Relaxed structures from a DFT study of gaseous NiCp; name: (cyclopentadienyl)nickel

They can include metastable forms and fragments. An ion may have rearranged or come apart. Learned potentials proposed many of the starting structures.

The neutral form of NiCp (5 C, 5 H and 1 Ni atoms, doublet), relaxed in ωB97X-D3(BJ):
11
pbc="F F F"
Ni -1.581 0.213 -0.319
C 0.433 0.803 -0.817
C 0.287 -0.59 -1.033
C -0.066 -1.194 0.216
C -0.105 -0.178 1.212
C 0.166 1.062 0.566
H 0.717 1.539 -1.555
H 0.441 -1.112 -1.966
H -0.219 -2.25 0.383
H -0.295 -0.321 2.265
H 0.221 2.028 1.047

The cation of NiCp (5 C, 5 H and 1 Ni atoms, charge +1, triplet), relaxed in ωB97X-D3(BJ):
11
pbc="F F F"
Ni -1.552 0.19 -0.334
C 0.441 0.806 -0.81
C 0.314 -0.599 -1.02
C -0.027 -1.203 0.226
C -0.112 -0.171 1.207
C 0.177 1.07 0.567
H 0.686 1.541 -1.563
H 0.447 -1.115 -1.961
H -0.2 -2.256 0.396
H -0.36 -0.305 2.251
H 0.187 2.042 1.04

The anion of NiCp (5 C, 5 H and 1 Ni atoms, charge -1, triplet), relaxed in ωB97X-D3(BJ):
11
pbc="F F F"
Ni 1.337 -0.753 0.842
C -0.329 0.78 0.873
C 0.52 1.087 -0.22
C 0.484 -0.016 -1.114
C -0.427 -0.98 -0.598
C -0.924 -0.49 0.633
H -0.508 1.409 1.734
H 1.112 1.984 -0.337
H 1.033 -0.099 -2.041
H -0.675 -1.927 -1.056
H -1.624 -0.996 1.284
